Relaxed structures from a DFT study of WF6 adsorbed on a free monolayer of h-BN

They can include metastable forms and reference structures, such as a clean host or a free molecule. Learned potentials proposed many of the starting structures, and made any amorphous part.

A slab (B25F6N25W), relaxed in r2SCAN+rVV10 with the first atom held:
57
Lattice="12.5026 0 0 -6.2513 10.8276 0 0 0 21" pbc="T T F"
B 0 1.444 5.028
N 1.251 0.723 5.046
N 11.253 0.722 5.026
B 10.003 1.444 5.041
N 0.001 2.889 5.024
N 10.003 2.888 5.037
B -1.25 3.61 5.026
B 1.251 3.611 5.039
N -1.25 5.054 5.042
N 1.251 5.054 5.04
B 5.002 10.107 5.048
N 3.751 0.723 5.073
N 6.252 0.723 5.081
N 8.753 0.723 5.063
B 2.501 1.445 5.058
B 5.002 1.445 5.078
B 7.503 1.445 5.072
N 2.501 2.889 5.056
N 5.002 2.888 5.076
N 7.503 2.889 5.071
B 3.751 3.61 5.067
B 6.252 3.61 5.074
B 8.752 3.611 5.054
N 3.752 5.054 5.067
N 6.252 5.054 5.072
N 8.752 5.054 5.053
B -2.501 5.775 5.056
B 0.002 5.776 5.051
B 2.501 5.776 5.059
B 5.002 5.776 5.071
B 7.503 5.776 5.066
N -2.5 7.219 5.071
N 0.001 7.219 5.069
N 2.501 7.219 5.068
N 5.002 7.219 5.069
N 7.502 7.219 5.07
B -3.75 7.941 5.071
B -1.25 7.941 5.075
B 1.251 7.941 5.072
B 3.751 7.941 5.068
B 6.252 7.941 5.067
N -3.75 9.385 5.071
N -1.25 9.385 5.081
N 1.251 9.385 5.077
N 3.752 9.385 5.062
N 6.252 9.385 5.057
B -5.001 10.107 5.058
B -2.5 10.107 5.075
B 0.001 10.107 5.08
B 2.501 10.107 5.068
F -1.173 2.101 7.942
F 9.977 4.324 7.981
F 0.076 4.385 7.961
W -1.199 3.59 9.022
F 10.03 2.795 10.083
F 0.127 2.855 10.062
F -1.225 5.076 10.103

A slab (B25F6N25W), relaxed in r2SCAN+rVV10 with the first atom held:
57
Lattice="12.5026 0 0 -6.2513 10.8276 0 0 0 21" pbc="T T F"
B 0 1.444 5.028
N 1.25 0.722 5.026
N 3.751 0.722 5.015
N 6.251 0.722 5.012
N 8.752 0.722 5.015
N 11.252 0.722 5.026
B 2.501 1.444 5.021
B 5.001 1.444 5.016
B 7.502 1.444 5.015
B 10.002 1.444 5.021
N 0 2.888 5.021
N 2.501 2.888 5.018
N 5.001 2.888 5.018
N 7.502 2.888 5.019
N 10.002 2.888 5.018
B -1.25 3.61 5.012
B 1.25 3.609 5.012
B 3.751 3.61 5.016
B 6.251 3.609 5.018
B 8.752 3.61 5.017
N -1.25 5.053 4.997
N 1.25 5.053 4.996
N 3.751 5.053 5.012
N 6.251 5.053 5.017
N 8.752 5.053 5.013
B -2.5 5.775 5.002
B 0 5.774 4.992
B 2.5 5.775 5.001
B 5.001 5.775 5.014
B 7.502 5.775 5.014
N -2.501 7.219 4.993
N 0 7.219 4.992
N 2.501 7.219 4.993
N 5.001 7.219 5.012
N 7.502 7.219 5.012
B -3.751 7.94 5.005
B -1.251 7.941 4.99
B 1.251 7.941 4.99
B 3.751 7.94 5.005
B 6.251 7.94 5.015
N -3.751 9.384 5.011
N -1.25 9.384 4.993
N 1.251 9.384 4.993
N 3.751 9.384 5.011
N 6.251 9.384 5.02
B -5.001 10.106 5.021
B -2.5 10.106 5.007
B 0 10.106 5
B 2.501 10.106 5.006
B 5.001 10.106 5.02
F -1.301 6.457 7.918
F 1.305 6.458 7.918
F 0.001 8.714 7.919
W 0.001 7.209 8.976
F 0.002 5.708 10.038
F -1.299 7.958 10.038
F 1.299 7.96 10.039

A slab (B25F6N25W), relaxed in r2SCAN+rVV10 with the first atom held:
57
Lattice="12.5026 0 0 -6.2513 10.8276 0 0 0 21" pbc="T T F"
B 0 1.444 5.028
N 1.25 0.723 5.038
N 3.751 0.723 5.047
N 6.251 0.723 5.029
N 8.752 0.723 5.028
N 11.253 0.722 5.017
B 2.501 1.444 5.046
B 5.001 1.444 5.043
B 7.501 1.444 5.028
B 10.003 1.444 5.022
N 0 2.888 5.037
N 7.502 2.888 5.03
N 10.002 2.888 5.025
B -1.25 3.61 5.036
B 6.251 3.61 5.044
B 8.752 3.611 5.026
N -1.25 5.054 5.047
N 8.752 5.054 5.028
B -2.501 5.776 5.042
B 7.502 5.776 5.044
B -3.751 7.941 5.05
N -3.751 9.385 5.049
N 3.751 9.385 5.048
N 6.251 9.385 5.045
B -5.001 10.107 5.043
B -2.5 10.107 5.049
B 0 10.107 5.045
B 2.501 10.107 5.043
B 5.001 10.107 5.037
N 2.501 2.888 5.052
N 5.001 2.888 5.05
B 1.25 3.61 5.051
B 3.751 3.61 5.056
N 1.25 5.054 5.06
N 3.751 5.054 5.063
N 6.252 5.054 5.051
B 0 5.776 5.057
B 2.501 5.776 5.064
B 5.001 5.776 5.059
N -2.5 7.219 5.051
N 0 7.219 5.06
N 2.501 7.219 5.064
N 5.001 7.219 5.059
N 7.502 7.219 5.05
B -1.25 7.941 5.055
B 1.25 7.941 5.06
B 3.751 7.941 5.058
B 6.252 7.941 5.052
N -1.25 9.385 5.052
N 1.25 9.385 5.052
F 7.44 1.422 7.969
F 10.044 1.42 7.969
F 8.744 3.676 7.967
W 8.742 2.174 9.028
F 8.741 0.674 10.091
F 7.443 2.927 10.088
F 10.042 2.924 10.089
